Relaxed structures: Na3Ag3Sb2

In Na3Ag3Sb2, every Sb atom was replaced by As or Bi. Each began in the structure of Na3Ag3Sb2, and the atoms and the lattice relaxed within its symmetry.

Na3Ag3Sb2 (R-3m), relaxed in HSE06 (VASP):
{"group": "R-3m", "cell": {"a": 5.779, "c": 21.955}, "sites": [["Ag", "9d", 0, 0.5, 0.5], ["Na", "3a", 0, 0, 0], ["Na", "6c", 0, 0, 0.4109], ["Sb", "6c", 0, 0, 0.2652]]}

Na3Ag3Sb2 (R-3m), relaxed in PBEsol (VASP):
{"group": "R-3m", "cell": {"a": 5.668, "c": 21.532}, "sites": [["Ag", "9d", 0, 0.5, 0.5], ["Na", "3a", 0, 0, 0], ["Na", "6c", 0, 0, 0.4158], ["Sb", "6c", 0, 0, 0.2675]]}

Na3Ag3Sb2 (R-3m), relaxed in AM05 (SIESTA):
{"group": "R-3m", "cell": {"a": 5.709, "c": 21.665}, "sites": [["Ag", "9d", 0, 0.5, 0.5], ["Na", "3a", 0, 0, 0], ["Na", "6c", 0, 0, 0.4168], ["Sb", "6c", 0, 0, 0.2687]]}

Na3Ag3As2 (R-3m), relaxed in HSE06 (VASP):
{"group": "R-3m", "cell": {"a": 5.684, "c": 20.367}, "sites": [["Ag", "9d", 0, 0.5, 0.5], ["As", "6c", 0, 0, 0.2629], ["Na", "3a", 0, 0, 0], ["Na", "6c", 0, 0, 0.4063]]}

Na3Ag3As2 (R-3m), relaxed in PBEsol (VASP):
{"group": "R-3m", "cell": {"a": 5.59, "c": 20.066}, "sites": [["Ag", "9d", 0, 0.5, 0.5], ["As", "6c", 0, 0, 0.2647], ["Na", "3a", 0, 0, 0], ["Na", "6c", 0, 0, 0.4103]]}

Na3Ag3As2 (R-3m), relaxed in AM05 (SIESTA):
{"group": "R-3m", "cell": {"a": 5.633, "c": 20.208}, "sites": [["Ag", "9d", 0, 0.5, 0.5], ["As", "6c", 0, 0, 0.2655], ["Na", "3a", 0, 0, 0], ["Na", "6c", 0, 0, 0.4109]]}

Na3Ag3Bi2 (R-3m), relaxed in PBEsol (VASP):
{"group": "R-3m", "cell": {"a": 5.686, "c": 22.006}, "sites": [["Ag", "9d", 0, 0.5, 0.5], ["Bi", "6c", 0, 0, 0.2709], ["Na", "3a", 0, 0, 0], ["Na", "6c", 0, 0, 0.4206]]}

Na3Ag3Bi2 (R-3m), relaxed in r2SCAN (VASP):
{"group": "R-3m", "cell": {"a": 5.725, "c": 22.476}, "sites": [["Ag", "9d", 0, 0.5, 0.5], ["Bi", "6c", 0, 0, 0.2693], ["Na", "3a", 0, 0, 0], ["Na", "6c", 0, 0, 0.4169]]}

Na3Ag3Bi2 (R-3m), relaxed in mBEEF (VASP):
{"group": "R-3m", "cell": {"a": 5.748, "c": 21.96}, "sites": [["Ag", "9d", 0, 0.5, 0.5], ["Bi", "6c", 0, 0, 0.2702], ["Na", "3a", 0, 0, 0], ["Na", "6c", 0, 0, 0.421]]}

Na3Ag3Bi2 (R-3m), relaxed in AM05 (SIESTA):
{"group": "R-3m", "cell": {"a": 5.729, "c": 22.201}, "sites": [["Ag", "9d", 0, 0.5, 0.5], ["Bi", "6c", 0, 0, 0.272], ["Na", "3a", 0, 0, 0], ["Na", "6c", 0, 0, 0.4217]]}

Na3Ag3As2 (R-3m), held on the lattice of Na3Ag3Sb2, relaxed in HSE06 (VASP):
{"group": "R-3m", "cell": {"a": 5.779, "c": 21.958}, "sites": [["Ag", "9d", 0, 0.5, 0.5], ["As", "6c", 0, 0, 0.2573], ["Na", "3a", 0, 0, 0], ["Na", "6c", 0, 0, 0.4036]]}

Na3Ag3As2 (R-3m), held on the lattice of Na3Ag3Sb2, relaxed in PBEsol (VASP):
{"group": "R-3m", "cell": {"a": 5.668, "c": 21.531}, "sites": [["Ag", "9d", 0, 0.5, 0.5], ["As", "6c", 0, 0, 0.259], ["Na", "3a", 0, 0, 0], ["Na", "6c", 0, 0, 0.4086]]}

Na3Ag3As2 (R-3m), held on the lattice of Na3Ag3Sb2, relaxed in r2SCAN (VASP):
{"group": "R-3m", "cell": {"a": 5.704, "c": 22.007}, "sites": [["Ag", "9d", 0, 0.5, 0.5], ["As", "6c", 0, 0, 0.2583], ["Na", "3a", 0, 0, 0], ["Na", "6c", 0, 0, 0.4069]]}

Na3Ag3As2 (R-3m), held on the lattice of Na3Ag3Sb2, relaxed in mBEEF (VASP):
{"group": "R-3m", "cell": {"a": 5.722, "c": 21.709}, "sites": [["Ag", "9d", 0, 0.5, 0.5], ["As", "6c", 0, 0, 0.2576], ["Na", "3a", 0, 0, 0], ["Na", "6c", 0, 0, 0.4083]]}

Na3Ag3As2 (R-3m), held on the lattice of Na3Ag3Sb2, relaxed in AM05 (SIESTA):
{"group": "R-3m", "cell": {"a": 5.709, "c": 21.667}, "sites": [["Ag", "9d", 0, 0.5, 0.5], ["As", "6c", 0, 0, 0.26], ["Na", "3a", 0, 0, 0], ["Na", "6c", 0, 0, 0.4099]]}
